Relaxed point defects in SmInS3 (Pnma)

Each is one defect in a periodic cell, named by the atoms that it adds and removes. Nearby atoms may have rearranged, and its site needn't be the most stable one. Unless it was free, the lattice is the bulk crystal's, which may come from another functional.

One interstitial In atom (In17S48Sm16, charge +1), loosely relaxed in r2SCAN:
81
Lattice="7.9173 -7.9135 0 7.9173 7.9135 0 0 0 13.4952" pbc="T T T"
S 8.957 -2.895 0.199
S 8.959 0.919 0.2
S 1.247 0.996 0.295
S 9.166 4.94 0.301
In 5.026 -3.309 0.747
In 13.306 0.966 0.738
In 5.389 4.97 0.739
In 5.019 1.334 0.757
Sm 7.213 -0.988 1.544
S 4.082 -0.988 1.578
S 11.922 -0.987 1.587
S 11.583 2.739 1.615
S 3.662 3.202 1.616
Sm 8.687 -4.918 2.322
Sm 8.689 2.944 2.324
Sm 8.7 6.924 2.359
S 6.377 -3.168 2.916
In 9.759 -0.993 2.918
S 14.526 0.995 2.939
S 6.378 1.192 2.919
S 6.606 4.945 2.941
S 2.609 0.992 3.795
S 10.528 4.94 3.799
S 10.78 -3.012 4.081
S 10.773 1.036 4.075
Sm 12.912 -0.99 4.547
Sm 12.745 2.955 4.546
Sm 4.618 -0.99 4.55
Sm 4.828 2.973 4.556
S 7.812 -4.901 5.154
S 7.733 -0.99 5.198
S 7.811 2.923 5.157
S 7.816 6.924 5.172
In 1.367 1.032 5.957
In 9.284 4.905 5.959
In 9.257 -2.928 6.053
In 9.257 0.952 6.054
S 5.142 -2.999 6.569
S 5.144 1.016 6.572
S 13.156 0.976 6.637
S 5.24 4.96 6.639
S 2.819 -0.986 6.915
S 10.756 -4.921 6.998
S 10.755 2.945 7
S 10.774 -0.987 7.055
In 6.63 -0.991 7.498
In 6.679 -4.965 7.565
In 14.65 -0.989 7.601
In 6.681 2.984 7.569
S 8.211 -6.926 8.351
S 8.118 -2.971 8.359
S 8.115 0.991 8.363
S 8.21 4.946 8.354
Sm 3.22 -2.98 9.042
Sm 3.218 1.004 9.04
Sm 11.129 -2.954 9.117
Sm 11.128 0.978 9.118
S 5.281 -0.987 9.57
S 5.4 -4.979 9.708
S 13.363 -0.988 9.736
S 5.398 3.002 9.709
S 9.292 -4.961 10.558
S 1.436 -0.99 10.589
S 9.369 -0.991 10.551
S 9.286 2.978 10.559
Sm 7.174 -6.952 11.147
Sm 7.161 -3.003 11.067
Sm 7.153 1.018 11.071
Sm 7.174 4.967 11.146
S 4.078 -3.054 11.901
S 12.028 -2.94 11.929
S 12.028 0.959 11.929
S 4.084 1.069 11.905
S 6.366 -0.998 12.629
In 10.492 -4.857 12.701
In 2.708 -0.99 12.736
In 10.489 2.876 12.702
In 10.508 -0.989 12.797
S 14.76 -0.992 13.246
S 6.775 -4.98 13.295
S 6.773 2.996 13.298

One interstitial In atom (In17S48Sm16, charge +2, atomic moments summing to 0.7 μB), relaxed in r2SCAN:
81
Lattice="7.9173 -7.9135 0 7.9173 7.9135 0 0 0 13.4952" pbc="T T T"
S 1.226 1.005 0.285
S 9.142 4.932 0.279
S 9.079 0.82 0.534
S 9.09 -2.779 0.575
In 5.061 -3.272 0.707
In 13.349 1.03 0.722
In 5.049 1.302 0.721
In 5.429 4.915 0.723
S 4.082 -0.986 1.569
Sm 7.197 -0.983 1.64
S 12.047 -0.982 1.592
S 11.62 2.782 1.595
S 3.698 3.166 1.598
Sm 8.718 -4.924 2.385
Sm 8.713 2.959 2.374
Sm 8.691 6.919 2.357
In 9.913 -1.003 2.798
S 6.354 -3.19 2.932
S 14.548 1.008 2.931
S 6.359 1.22 2.933
S 6.62 4.933 2.938
S 2.594 0.994 3.79
S 10.52 4.94 3.796
S 10.75 1.027 4.043
S 10.76 -3.013 4.053
Sm 4.579 -0.986 4.531
Sm 12.95 -0.985 4.54
Sm 12.745 2.949 4.531
Sm 4.831 2.971 4.542
S 7.787 -0.991 5.061
S 7.809 -4.901 5.166
S 7.807 2.923 5.167
S 7.817 6.925 5.183
In 9.259 -2.917 6.034
In 9.257 0.941 6.032
In 1.363 1.034 5.963
In 9.278 4.903 5.961
S 5.136 -2.986 6.552
S 5.139 1.005 6.56
S 13.146 0.971 6.627
S 5.234 4.96 6.626
S 2.806 -0.986 6.918
S 10.754 -4.92 6.998
S 10.764 -0.988 7.047
S 10.752 2.943 6.992
In 6.615 -0.99 7.424
In 6.664 -4.967 7.552
In 14.635 -0.989 7.618
In 6.668 2.984 7.559
S 8.104 -2.948 8.32
S 8.104 0.967 8.326
S 8.197 -6.909 8.364
S 8.199 4.932 8.364
Sm 3.193 -2.973 9.03
Sm 3.194 0.998 9.033
Sm 11.111 -2.932 9.121
Sm 11.104 0.955 9.12
S 5.295 -0.988 9.55
S 5.352 -4.989 9.677
S 5.359 3.005 9.686
S 13.355 -0.99 9.758
S 9.25 -4.89 10.59
S 1.409 -0.99 10.586
S 9.319 -0.994 10.595
S 9.248 2.906 10.59
Sm 7.021 -2.995 10.962
Sm 7.03 1 10.983
Sm 7.189 -6.936 11.148
Sm 7.192 4.95 11.148
S 4.052 -3.038 11.87
S 4.061 1.048 11.879
S 12.002 0.97 11.95
S 11.994 -2.954 11.952
In 10.47 -4.871 12.729
In 2.679 -0.991 12.732
S 6.456 -1.01 12.678
In 10.47 2.885 12.727
In 10.533 -0.987 12.782
S 6.817 -4.902 13.244
S 14.764 -0.989 13.245
S 6.81 2.926 13.256

S in place of one Sm atom (In16S49Sm15, charge +1), loosely relaxed in r2SCAN:
80
Lattice="7.9173 -7.9135 0 7.9173 7.9135 0 0 0 13.4952" pbc="T T T"
S 9.126 -2.973 0.188
S 1.178 0.987 0.228
S 9.1 0.968 0.175
S 9.136 4.954 0.247
In 5.248 4.93 0.743
In 5.245 -2.987 0.835
In 5.196 0.991 0.798
In 13.173 0.994 0.815
S 3.748 -1.011 1.635
S 11.669 -1.005 1.576
S 11.662 2.945 1.613
S 3.73 3.006 1.594
Sm 8.675 -0.991 2.247
Sm 8.688 -4.953 2.308
Sm 8.692 2.958 2.267
Sm 8.7 6.923 2.305
S 6.486 1.022 2.918
S 6.497 4.939 2.905
S 6.509 -2.98 2.992
S 14.416 0.985 2.98
S 10.442 -2.969 3.831
S 10.431 0.964 3.799
S 10.451 4.891 3.792
S 2.548 0.998 3.871
Sm 4.796 3.021 4.252
Sm 4.611 -1.058 4.412
Sm 12.614 -0.985 4.42
Sm 12.643 2.951 4.433
S 7.717 2.971 5.144
S 7.839 -4.971 5.197
S 7.56 -0.821 5.195
S 7.657 6.836 5.156
In 9.024 -2.761 5.829
In 1.222 0.809 6.025
In 9.25 1.041 5.995
In 9.249 4.963 5.97
S 5.254 1.035 6.498
S 12.954 0.984 6.47
S 5.046 4.866 6.505
S 5.171 -2.981 6.581
S 2.83 -1.036 6.84
S 10.642 -0.986 6.927
S 10.682 3.019 6.964
S 10.63 -5.158 7.134
In 6.567 -5.035 7.526
In 14.399 -0.98 7.539
In 6.793 3.16 7.509
In 6.737 -1.113 7.665
S 3.941 1.464 8.08
S 8.224 -3.094 8.241
S 7.977 -6.986 8.339
S 8.048 1.056 8.386
S 8.064 5.051 8.442
Sm 10.949 -2.943 9.137
Sm 3.25 -2.826 9.101
Sm 11.104 1.051 9.09
S 5.014 2.755 9.37
S 5.325 -4.918 9.686
S 13.124 -0.99 9.652
S 5.516 -1.062 9.774
S 9.157 -4.866 10.624
S 1.342 -1.007 10.642
S 9.316 -0.986 10.56
S 9.308 2.971 10.599
Sm 7.188 -6.909 11.173
Sm 7.14 -2.995 11.287
Sm 7.209 0.902 11.307
Sm 7.379 5.02 11.399
S 12.139 -3.091 11.802
S 4.157 -2.967 11.933
S 12.095 0.959 11.91
S 4.239 0.983 11.975
In 10.574 -5.007 12.639
In 10.63 -1.047 12.682
In 2.705 -0.939 12.694
In 10.618 2.947 12.712
S 6.779 2.969 13.319
S 6.743 -4.958 13.376
S 6.77 -1.02 13.389
S 14.667 -0.978 13.361

S in place of one Sm atom (In16S49Sm15, charge -1), loosely relaxed in r2SCAN:
80
Lattice="7.9173 -7.9135 0 7.9173 7.9135 0 0 0 13.4952" pbc="T T T"
S 9.07 0.961 0.185
S 9.085 4.946 0.216
S 9.074 -2.983 0.307
S 1.136 0.976 0.279
In 5.204 0.979 0.723
In 5.252 4.926 0.72
In 5.224 -3.004 0.819
In 13.178 0.982 0.79
S 3.755 -1.009 1.601
S 11.689 -1.015 1.587
S 11.639 2.922 1.583
S 3.768 2.981 1.59
Sm 8.717 2.951 2.231
Sm 8.701 -1.008 2.305
Sm 8.753 6.918 2.342
Sm 8.742 -4.968 2.401
S 6.549 0.97 2.819
S 6.567 4.952 2.844
S 6.503 -3.046 2.984
S 14.428 1.006 2.967
S 10.527 0.922 3.802
S 10.498 4.906 3.763
S 10.532 -3.01 3.874
S 2.607 0.988 3.889
Sm 4.945 2.934 4.231
Sm 4.743 -1.012 4.399
Sm 12.732 -1.039 4.383
Sm 12.574 2.941 4.413
S 7.873 2.959 5.018
S 7.737 -0.943 5.088
S 7.769 6.906 5.133
S 8.041 -5.001 5.285
In 9.289 4.979 5.946
In 9.18 -2.811 5.952
In 9.297 0.959 5.954
In 1.44 0.83 6.153
S 5.205 1.035 6.302
S 5.176 4.83 6.337
S 13.012 0.952 6.438
S 5.177 -3.007 6.484
S 2.904 -1.073 6.862
S 10.716 2.974 6.949
S 10.742 -1.048 7.003
In 6.712 2.944 7.298
In 6.594 -5.009 7.481
S 10.776 -5.046 7.483
In 14.472 -1.032 7.499
In 6.531 -0.938 7.521
S 8.043 -2.956 8.281
S 8.13 0.966 8.26
S 8.075 4.934 8.298
S 7.974 -6.97 8.35
Sm 11.095 1.017 9.045
Sm 3.166 -2.828 9.073
Sm 10.698 -2.927 9.271
S 3.59 2.299 9.286
S 5.26 -4.94 9.616
S 13.171 -1.036 9.627
S 5.67 2.874 9.585
S 5.424 -1.032 9.722
S 1.247 -1.061 10.616
S 9.212 -0.954 10.633
S 9.278 2.945 10.552
S 8.94 -4.838 10.738
Sm 7.058 -6.947 11.132
Sm 6.962 -2.96 11.208
Sm 7.128 0.921 11.204
Sm 7.178 4.964 11.202
S 11.987 -3.054 11.854
S 4.083 -2.963 11.892
S 4.123 1.014 11.941
S 12.026 0.951 11.872
In 10.465 -4.991 12.708
In 2.61 -0.956 12.674
In 10.559 -1.03 12.737
In 10.559 2.95 12.686
S 6.679 -4.964 13.34
S 6.72 -1.036 13.345
S 14.62 -0.994 13.286
S 6.753 2.967 13.264

S in place of one Sm atom (In16S49Sm15, charge -3), relaxed in r2SCAN:
80
Lattice="7.9173 -7.9135 0 7.9173 7.9135 0 0 0 13.4952" pbc="T T T"
S 9.134 -2.96 0.238
S 1.139 0.999 0.236
S 9.098 0.994 0.194
S 9.069 4.945 0.298
In 5.214 0.985 0.732
In 5.244 -2.955 0.771
In 13.156 1.005 0.796
In 5.23 4.951 0.797
S 3.753 -0.994 1.618
S 11.654 -0.958 1.617
S 3.762 2.995 1.607
S 11.674 2.977 1.628
Sm 8.699 -4.92 2.306
Sm 8.698 -0.976 2.31
Sm 8.682 2.977 2.31
Sm 8.677 6.951 2.338
S 6.503 -2.96 2.924
S 6.524 1.006 2.855
S 14.388 1.02 2.948
S 6.479 4.952 2.951
S 2.441 1.062 3.731
S 10.45 -2.911 3.78
S 10.475 1.008 3.84
S 10.449 4.946 3.813
Sm 4.852 -0.943 4.364
Sm 4.703 2.983 4.427
Sm 12.673 -0.972 4.47
Sm 12.617 2.998 4.481
S 7.65 -4.892 5.134
S 7.746 -1.006 5.142
S 7.723 2.958 5.117
S 7.666 6.966 5.118
In 9.134 4.922 5.924
In 9.234 -2.974 5.964
In 9.205 0.975 5.984
In 1.283 1.149 5.997
S 5.271 1.011 6.275
S 2.746 -0.881 6.486
S 13.012 1.015 6.518
S 5.091 -2.9 6.578
S 5.164 4.963 6.574
S 10.748 -4.878 6.787
S 10.719 -0.993 6.957
S 10.69 2.981 6.954
In 14.568 -0.941 7.535
In 6.61 2.973 7.543
In 6.62 -4.939 7.557
In 6.522 -0.976 7.62
S 8.071 -6.917 8.339
S 8.137 -2.987 8.316
S 8.094 0.992 8.321
S 8.191 4.996 8.294
S 3.363 -0.415 8.35
Sm 11.121 -3.136 9.023
Sm 11.132 0.97 9.039
Sm 3.171 -2.946 9.152
S 5.322 -4.967 9.673
S 13.237 -1 9.65
S 5.494 3.033 9.731
S 5.771 -1.122 9.982
S 9.238 -4.912 10.62
S 9.401 -0.987 10.561
S 9.294 2.938 10.597
S 1.125 -1.108 10.754
Sm 7.172 -6.939 11.183
Sm 7.157 0.966 11.199
Sm 7.093 4.909 11.24
Sm 7.314 -2.981 11.284
S 4.083 -2.968 11.923
S 12.059 -2.986 11.897
S 4.155 0.959 11.937
S 12.086 1.008 11.903
In 10.587 -4.997 12.678
In 2.612 -0.961 12.708
In 10.626 -0.98 12.713
In 10.555 2.979 12.742
S 6.751 2.976 13.342
S 6.733 -4.942 13.357
S 6.793 -1.008 13.38
S 14.617 -0.983 13.381

S in place of one Sm atom (In16S49Sm15, charge -5), relaxed in r2SCAN:
80
Lattice="7.9173 -7.9135 0 7.9173 7.9135 0 0 0 13.4952" pbc="T T T"
S 9.083 1.013 0.201
S 9.116 4.984 0.236
S 9.061 -2.98 0.286
S 1.139 0.985 0.308
In 5.217 4.945 0.738
In 5.217 -2.961 0.79
In 5.2 1.002 0.793
In 13.134 0.998 0.776
S 3.74 -1.02 1.626
S 11.651 -0.963 1.554
S 11.632 2.969 1.575
S 3.749 3.011 1.667
Sm 8.681 -0.969 2.289
Sm 8.69 2.993 2.27
Sm 8.686 -4.936 2.385
Sm 8.717 6.93 2.357
S 6.46 -2.964 2.947
S 6.518 1.003 2.883
S 14.351 0.99 2.947
S 6.484 4.98 2.907
S 10.38 -2.851 3.704
S 10.453 1.028 3.744
S 10.447 4.889 3.743
S 2.482 0.945 3.784
Sm 4.815 2.964 4.406
Sm 4.74 -0.967 4.45
Sm 12.63 -0.987 4.465
Sm 12.67 2.98 4.47
S 7.691 -4.957 5.12
S 7.702 -0.977 5.12
S 7.764 2.986 5.107
S 7.714 6.967 5.13
In 9.229 -2.929 5.935
In 9.263 0.988 5.93
In 9.233 4.996 5.916
In 1.438 0.978 6.137
S 5.26 1.012 6.341
S 10.751 -4.867 6.467
S 13.007 1.002 6.483
S 5.176 4.931 6.535
S 5.16 -2.955 6.558
S 2.856 -1.058 6.727
S 10.722 -0.946 6.801
S 10.711 3.001 6.933
In 6.642 -4.947 7.526
In 6.66 -0.999 7.548
In 14.523 -0.989 7.541
In 6.675 2.96 7.527
S 8.009 -6.922 8.323
S 8.203 -3.053 8.31
S 8.17 0.973 8.296
S 8.188 4.997 8.285
Sm 3.21 -2.702 9.014
Sm 11.137 0.922 8.993
Sm 11.068 -4.299 9.121
S 3.251 1.185 9.142
S 5.253 -4.916 9.613
S 13.311 -0.929 9.705
S 5.581 -1.091 9.753
S 5.824 3.074 9.853
S 9.204 -0.913 10.62
S 9.363 2.986 10.554
S 1.241 -1.056 10.672
S 8.938 -4.906 10.839
Sm 7.062 -6.96 11.145
Sm 7.106 -2.909 11.248
Sm 7.18 1.004 11.212
Sm 7.231 4.973 11.249
S 11.986 -3.024 11.886
S 4.127 -2.918 11.885
S 12.037 0.981 11.873
S 4.201 1.037 12.025
In 10.544 -1.028 12.668
In 2.655 -0.904 12.682
In 10.59 2.993 12.686
In 10.515 -4.987 12.767
S 14.619 -0.975 13.332
S 6.671 -4.952 13.369
S 6.747 -1.007 13.375
S 6.779 3.017 13.356

S in place of one Sm atom (In16S49Sm15, charge -2, atomic moments summing to 0.7 μB), loosely relaxed in r2SCAN:
80
Lattice="7.9173 -7.9135 0 7.9173 7.9135 0 0 0 13.4952" pbc="T T T"
S 9.11 -2.957 0.237
S 1.143 1.003 0.235
S 9.09 0.996 0.19
S 9.08 4.946 0.288
In 5.211 0.991 0.728
In 5.245 -2.952 0.769
In 13.163 1.003 0.801
In 5.235 4.952 0.797
S 3.756 -0.992 1.62
S 11.663 -0.96 1.61
S 3.763 2.992 1.609
S 11.672 2.987 1.628
Sm 8.712 -4.926 2.302
Sm 8.705 -0.973 2.288
Sm 8.686 2.972 2.297
Sm 8.69 6.957 2.334
S 6.514 -2.946 2.914
S 6.516 0.996 2.861
S 14.399 1.006 2.96
S 6.499 4.965 2.953
S 10.462 -2.915 3.772
S 2.489 1.045 3.771
S 10.491 1.011 3.832
S 10.483 4.981 3.86
Sm 4.872 -0.949 4.354
Sm 4.715 2.982 4.435
Sm 12.666 -0.979 4.454
Sm 12.63 3.001 4.474
S 7.659 -4.873 5.123
S 7.772 -1.002 5.126
S 7.724 2.927 5.106
S 7.756 6.96 5.143
In 9.131 4.86 5.94
In 9.263 -2.978 5.956
In 9.238 0.975 5.977
In 1.274 1.172 5.986
S 5.249 0.981 6.348
S 13.025 1.007 6.513
S 5.106 -2.892 6.58
S 2.744 -0.911 6.634
S 5.173 4.954 6.565
S 10.761 -4.89 6.79
S 10.73 -1 6.96
S 10.712 2.975 6.955
In 6.609 -4.934 7.548
In 6.653 -0.991 7.542
In 14.555 -0.95 7.538
In 6.602 2.953 7.545
S 8.061 -6.913 8.332
S 8.158 -3.004 8.318
S 8.133 1.003 8.323
S 8.178 4.983 8.3
S 3.17 -0.326 8.497
Sm 11.115 -3.143 9.042
Sm 11.121 0.962 9.054
Sm 3.133 -2.995 9.167
S 5.327 -4.961 9.675
S 13.227 -1.004 9.651
S 5.499 3.029 9.74
S 5.675 -1.087 9.818
S 9.199 -4.897 10.636
S 9.365 -0.987 10.561
S 9.296 2.948 10.599
S 1.138 -1.102 10.753
Sm 7.153 -6.935 11.192
Sm 7.24 -2.967 11.236
Sm 7.122 0.978 11.17
Sm 7.082 4.92 11.239
S 4.096 -2.953 11.905
S 12.046 -2.985 11.896
S 4.149 0.964 11.927
S 12.075 1.004 11.906
In 10.577 -4.986 12.679
In 2.624 -0.957 12.717
In 10.603 -0.987 12.711
In 10.566 2.979 12.74
S 6.725 -4.938 13.35
S 6.77 -1.002 13.33
S 6.752 2.978 13.336
S 14.627 -0.984 13.373

S in place of one Sm atom (In16S49Sm15, charge -4, atomic moments summing to 0.6 μB), loosely relaxed in r2SCAN:
80
Lattice="7.9173 -7.9135 0 7.9173 7.9135 0 0 0 13.4952" pbc="T T T"
S 9.068 1.004 0.21
S 9.102 4.966 0.237
S 9.061 -2.981 0.274
S 1.134 0.983 0.283
In 5.229 4.943 0.745
In 5.217 -2.973 0.798
In 5.21 0.994 0.814
In 13.146 0.99 0.772
S 11.656 -0.968 1.545
S 3.736 -1.025 1.623
S 3.749 3.008 1.647
S 11.634 2.958 1.572
Sm 8.688 -0.989 2.289
Sm 8.693 2.995 2.279
Sm 8.713 6.917 2.343
Sm 8.682 -4.926 2.365
S 6.528 1.004 2.893
S 14.38 0.981 2.937
S 6.484 4.975 2.922
S 6.459 -2.972 2.96
S 10.405 -2.857 3.704
S 2.49 0.956 3.771
S 10.473 1.01 3.762
S 10.471 4.889 3.764
Sm 4.723 -0.966 4.449
Sm 4.79 2.963 4.401
Sm 12.645 -0.979 4.47
Sm 12.682 2.955 4.467
S 7.691 -4.972 5.121
S 7.703 -0.971 5.118
S 7.778 2.982 5.106
S 7.726 6.961 5.14
In 9.209 -2.921 5.903
In 9.268 0.978 5.94
In 9.248 4.984 5.926
In 1.45 0.979 6.094
S 5.22 1.015 6.378
S 10.739 -4.837 6.497
S 13.044 0.986 6.535
S 5.182 4.937 6.531
S 5.167 -2.964 6.558
S 2.855 -1.06 6.765
S 10.73 -0.964 6.831
S 10.732 2.98 6.938
In 6.666 -4.96 7.538
In 6.632 -0.98 7.538
In 14.571 -0.981 7.545
In 6.668 2.955 7.494
S 8.103 -6.903 8.345
S 8.198 -3.034 8.296
S 8.158 0.971 8.297
S 8.184 4.972 8.296
Sm 3.211 -2.799 9.014
Sm 11.146 0.914 9.001
Sm 11.024 -3.935 9.095
S 3.204 1.386 9.233
S 5.302 -4.936 9.639
S 5.522 -1.066 9.734
S 13.339 -0.958 9.696
S 5.71 3.021 9.783
S 9.209 -0.939 10.606
S 9.329 2.962 10.556
S 1.257 -1.077 10.653
S 8.955 -4.844 10.807
Sm 7.092 -6.955 11.152
Sm 7.067 -2.908 11.242
Sm 7.156 0.987 11.202
Sm 7.199 4.954 11.217
S 11.992 -3.022 11.871
S 4.118 -2.942 11.889
S 12.035 0.97 11.87
S 4.201 1.013 12.058
In 10.523 -4.993 12.741
In 10.536 -1.027 12.674
In 2.646 -0.932 12.683
In 10.569 2.972 12.69
S 14.625 -0.988 13.322
S 6.763 3.007 13.337
S 6.681 -4.959 13.368
S 6.739 -1.011 13.37

S in place of one In atom (In15S49Sm16, charge +1), loosely relaxed in r2SCAN:
80
Lattice="7.9173 -7.9135 0 7.9173 7.9135 0 0 0 13.4952" pbc="T T T"
S 9.085 -2.974 0.188
S 1.163 0.988 0.198
S 9.073 0.988 0.182
S 9.079 4.95 0.192
In 5.232 -2.961 0.805
In 5.253 0.984 0.792
In 13.166 0.988 0.75
In 5.228 4.931 0.795
S 11.675 -0.989 1.591
S 11.675 2.966 1.595
S 3.738 -0.938 1.674
S 3.739 2.915 1.661
Sm 8.634 -4.938 2.257
Sm 8.71 -0.987 2.3
Sm 8.703 2.96 2.297
Sm 8.617 6.917 2.27
S 6.52 0.985 2.938
S 14.399 0.989 2.914
S 6.507 4.974 2.946
S 6.515 -3.015 2.962
S 10.472 -2.949 3.797
S 10.481 0.981 3.832
S 10.464 4.918 3.804
S 2.405 0.999 3.985
Sm 12.618 -0.992 4.439
Sm 12.587 2.954 4.438
Sm 4.773 -1.02 4.476
Sm 4.792 2.98 4.455
S 7.821 -5.024 5.142
S 7.741 -0.993 5.136
S 7.74 2.969 5.139
S 7.779 6.977 5.137
S 1.382 1.04 5.874
In 9.238 -2.945 5.95
In 9.215 0.99 5.982
In 9.222 4.946 5.954
S 5.135 -2.962 6.528
S 5.167 0.978 6.546
S 5.105 4.9 6.537
S 13.045 0.987 6.554
S 10.725 -5.027 6.765
S 2.799 -0.921 6.796
S 10.721 -0.993 6.955
S 10.711 2.975 6.955
In 6.684 -5.007 7.524
In 6.649 -1 7.531
In 14.614 -0.931 7.519
In 6.647 2.962 7.53
S 8.13 -2.989 8.319
S 8.112 4.959 8.33
S 8.189 -6.922 8.353
S 8.115 0.985 8.37
Sm 3.21 0.971 9.034
Sm 11.117 0.992 9.041
Sm 3.161 -2.984 9.084
Sm 11.082 -2.947 9.102
S 13.294 -0.993 9.647
S 5.328 2.969 9.649
S 5.374 -4.936 9.655
S 5.338 -1.004 9.653
S 9.337 -4.94 10.564
S 1.416 -0.999 10.568
S 9.302 -1.004 10.573
S 9.301 2.977 10.572
Sm 7.15 -6.926 11.157
Sm 7.135 -2.981 11.205
Sm 7.127 0.985 11.211
Sm 7.137 4.96 11.203
S 4.148 -2.965 11.906
S 12.068 -2.97 11.898
S 4.154 0.983 11.897
S 12.056 0.988 11.868
In 10.586 -4.953 12.727
In 2.663 -0.987 12.734
In 10.58 -0.985 12.709
In 10.579 2.965 12.71
S 6.736 -4.948 13.288
S 6.734 -1.01 13.335
S 14.653 -0.995 13.295
S 6.735 2.975 13.327

Sm in place of one S atom (In16S47Sm17, charge +1), relaxed in r2SCAN:
80
Lattice="7.9173 -7.9135 0 7.9173 7.9135 0 0 0 13.4952" pbc="T T T"
S 9.081 -2.975 0.166
S 1.134 0.989 0.242
S 9.103 0.991 0.228
S 9.08 4.962 0.166
In 5.206 -2.903 0.734
In 5.285 0.985 0.704
In 5.201 4.882 0.728
In 13.062 0.986 0.914
S 3.723 -0.956 1.528
S 3.725 2.926 1.523
S 11.631 -1.037 1.617
S 11.63 3.017 1.612
Sm 8.699 -4.916 2.287
Sm 8.719 -0.989 2.294
Sm 8.712 2.971 2.284
Sm 8.689 6.898 2.287
S 6.486 -2.846 2.866
S 6.55 0.989 2.866
S 6.478 4.83 2.863
S 14.405 0.983 2.997
S 10.57 -3.017 3.836
S 2.517 0.989 3.783
S 10.575 4.986 3.847
S 10.686 0.985 3.913
Sm 4.839 -0.944 4.221
Sm 4.836 2.914 4.212
Sm 12.723 -1.045 4.407
Sm 12.723 3.016 4.409
S 7.687 -4.714 4.945
S 7.69 6.674 4.96
S 7.875 -0.927 5.12
S 7.87 2.903 5.12
In 8.863 -6.926 5.691
In 9.296 -2.953 5.957
In 9.396 0.991 6.046
In 9.298 4.917 5.963
S 5.008 0.985 6.38
S 4.936 -2.638 6.489
S 4.913 4.592 6.489
S 13.615 0.967 6.82
S 10.928 -0.945 7.03
S 10.932 2.925 7.031
In 6.476 -4.403 7.373
S 2.267 -0.782 7.443
In 6.594 -0.823 7.429
In 6.589 2.797 7.432
In 6.436 6.363 7.364
S 10.173 -5.171 7.461
S 8.115 -2.701 8.294
S 8.115 0.992 8.306
S 8.099 4.695 8.287
Sm 7.995 -6.927 8.475
Sm 10.919 -3.044 9.077
Sm 3.026 -2.883 9.091
Sm 3.576 0.984 9.112
Sm 11.531 0.986 9.056
S 5.448 -1.037 9.674
S 5.442 3.012 9.676
S 5.693 -5.043 9.765
S 13.627 -0.885 9.762
S 1.24 -0.862 10.546
S 9.14 -5.071 10.555
S 9.316 -0.992 10.575
S 9.33 2.978 10.565
Sm 7.212 0.996 11.141
Sm 7.148 -2.98 11.195
Sm 7.159 4.947 11.194
Sm 7.036 -6.918 11.64
S 4.112 -2.956 11.829
S 12.03 -2.977 11.819
S 4.114 0.992 11.896
S 12.063 0.984 11.943
In 10.523 -4.956 12.656
In 2.604 -0.971 12.661
In 10.567 -1.003 12.705
In 10.568 2.979 12.704
S 6.754 -0.975 13.257
S 6.757 2.953 13.266
S 6.696 -4.889 13.474
S 14.611 -1.051 13.462

Sm in place of one S atom (In16S47Sm17, charge +3), relaxed in r2SCAN:
80
Lattice="7.9173 -7.9135 0 7.9173 7.9135 0 0 0 13.4952" pbc="T T T"
S 9.144 5.028 0.141
S 1.222 1.077 0.23
S 9.179 1.067 0.21
S 9.174 -2.864 0.267
In 5.332 1.055 0.736
In 5.276 -2.841 0.77
In 13.231 1.085 0.795
In 5.345 5.015 0.806
S 3.799 -0.882 1.557
S 11.775 -0.89 1.601
S 3.857 3.041 1.602
S 11.741 3.064 1.558
Sm 8.777 -4.81 2.282
Sm 8.811 -0.893 2.308
Sm 8.808 3.056 2.265
Sm 8.799 6.981 2.271
S 6.576 -2.854 2.905
S 6.619 1.068 2.891
S 14.558 1.147 2.917
S 6.626 5.023 2.941
S 2.765 1.085 3.809
S 10.608 1.112 3.814
S 10.583 5.018 3.805
S 10.783 -2.827 3.912
Sm 4.95 -0.922 4.277
Sm 12.909 -0.751 4.255
Sm 4.902 3.025 4.287
Sm 12.736 3.064 4.428
S 7.942 -4.721 5.065
S 7.9 -0.891 5.126
S 7.844 6.968 5.064
S 7.716 3.041 5.203
In 1.318 1.106 5.722
In 9.343 1.084 5.933
In 9.324 4.922 5.936
In 9.391 -2.828 5.986
S 5.148 -2.824 6.462
S 5.137 0.994 6.509
S 13.358 1.062 6.556
In 12.979 -2.516 6.923
S 10.852 2.993 6.913
S 10.87 -0.958 7.079
S 11.209 -4.401 7.166
S 2.538 -0.96 7.216
In 6.658 -4.732 7.444
In 6.649 -0.947 7.476
In 6.811 2.65 7.616
Sm 7.491 7.256 7.789
S 8.687 -6.23 8.082
S 8.145 -2.83 8.323
S 8.319 0.846 8.331
S 8.132 4.693 8.299
Sm 3.398 1.11 9.045
Sm 11.331 1.055 9.03
Sm 3.211 -2.937 9.078
S 13.267 -1.225 9.427
Sm 10.801 -2.833 9.458
S 5.508 -4.921 9.653
S 5.417 -0.924 9.654
S 5.521 2.958 9.718
S 1.223 -0.863 10.488
S 9.412 2.988 10.557
S 9.274 -4.849 10.696
S 9.295 -0.885 10.689
Sm 7.112 -2.868 11.188
Sm 7.213 1.053 11.222
Sm 7.203 4.953 11.18
Sm 7.234 -6.784 11.462
S 4.172 -2.884 11.848
S 12.194 0.985 11.831
S 4.133 1.043 11.865
S 12.153 -2.923 11.956
In 2.654 -0.92 12.641
In 10.673 3.004 12.678
In 10.64 -4.872 12.771
In 10.669 -0.91 12.761
S 6.804 -0.911 13.3
S 6.827 3.03 13.314
S 6.801 -4.81 13.361
S 14.735 -0.915 13.364
